Relaxed crystal structures

HgMn2Te2 (I4/mmm), relaxed in r2SCAN+rVV10:
{"group": "I4/mmm", "cell": {"a": 4.338, "c": 15.497}, "sites": [["Hg", "2a", 0, 0, 0], ["Mn", "4d", 0, 0.5, 0.25], ["Te", "4e", 0, 0, 0.356]]}

HgMn4Te4 (I4/mmm), relaxed in r2SCAN+rVV10:
{"group": "I4/mmm", "cell": {"a": 4.344, "c": 27.677}, "sites": [["Hg", "2a", 0, 0, 0], ["Mn", "8g", 0, 0.5, 0.1398], ["Te", "4e", 0, 0, 0.4195], ["Te", "4e", 0, 0, 0.1989]]}

HgMn4Te4 (I4/mmm), relaxed in HSE06:
{"group": "I4/mmm", "cell": {"a": 4.494, "c": 30.916}, "sites": [["Hg", "2a", 0, 0, 0], ["Mn", "8g", 0, 0.5, 0.1435], ["Te", "4e", 0, 0, 0.409], ["Te", "4e", 0, 0, 0.1958]]}

ZnMn3Te4 (P4/nmm), relaxed in r2SCAN+rVV10:
{"group": "P4/nmm", "origin": 1, "cell": {"a": 4.316, "c": 24.403}, "sites": [["Zn", "2a", 0, 0, 0], ["Mn", "4f", 0, 0, 0.2487], ["Mn", "2b", 0, 0, 0.5], ["Te", "2c", 0, 0.5, 0.0669], ["Te", "2c", 0, 0.5, 0.3163], ["Te", "2c", 0, 0.5, 0.5676], ["Te", "2c", 0, 0.5, 0.8188]]}

HgCo4Te4 (I4/mmm), relaxed in r2SCAN+rVV10:
{"group": "I4/mmm", "cell": {"a": 3.811, "c": 28.112}, "sites": [["Hg", "2a", 0, 0, 0], ["Co", "8g", 0, 0.5, 0.1423], ["Te", "4e", 0, 0, 0.4164], ["Te", "4e", 0, 0, 0.2007]]}

ZnMn3Te4 (I-42m), relaxed in r2SCAN+rVV10:
{"group": "I-42m", "cell": {"a": 6.232, "c": 12.436}, "sites": [["Zn", "2a", 0, 0, 0], ["Mn", "2b", 0, 0, 0.5], ["Mn", "4d", 0, 0.5, 0.25], ["Te", "8i", 0.245, 0.245, 0.1227]]}

ZnMn3Te4 (P-3m1), relaxed in r2SCAN+rVV10:
{"group": "P-3m1", "cell": {"a": 4.375, "c": 28.475}, "sites": [["Zn", "2d", "1/3", "2/3", 0.9666], ["Mn", "2d", "1/3", "2/3", 0.2201], ["Mn", "2d", "1/3", "2/3", 0.4703], ["Mn", "2d", "1/3", "2/3", 0.7205], ["Te", "2d", "1/3", "2/3", 0.0642], ["Te", "2d", "1/3", "2/3", 0.3151], ["Te", "2d", "1/3", "2/3", 0.5653], ["Te", "2d", "1/3", "2/3", 0.8155]]}
